Relaxed structures from a DFT study of the gas-phase protolysis MoF6 + CH3CH(CH3)OH → Mo(CH3CH(CH3)O)F5 + HF

They can include metastable forms and fragments. Learned potentials proposed many of the starting structures.

A free molecule (3 C, 5 F, 7 H, 1 Mo and 1 O atoms, singlet), relaxed in ωB97X-D3(BJ):
17
pbc="F F F"
Mo 1.133 1.798 -0.448
C -0.47 -1.913 -0.763
H 0.405 -1.995 -1.424
H -0.628 -2.886 -0.272
H -1.357 -1.68 -1.372
C -0.25 -0.845 0.294
H 0.664 -1.056 0.875
C -1.431 -0.616 1.222
H -2.335 -0.369 0.644
H -1.222 0.204 1.925
H -1.624 -1.532 1.8
O 0.033 0.398 -0.377
F 0.103 2.823 -1.56
F 0.298 2.601 0.984
F 2.437 3.079 -0.265
F 2.022 1.191 -1.936
F 2.224 0.799 0.672
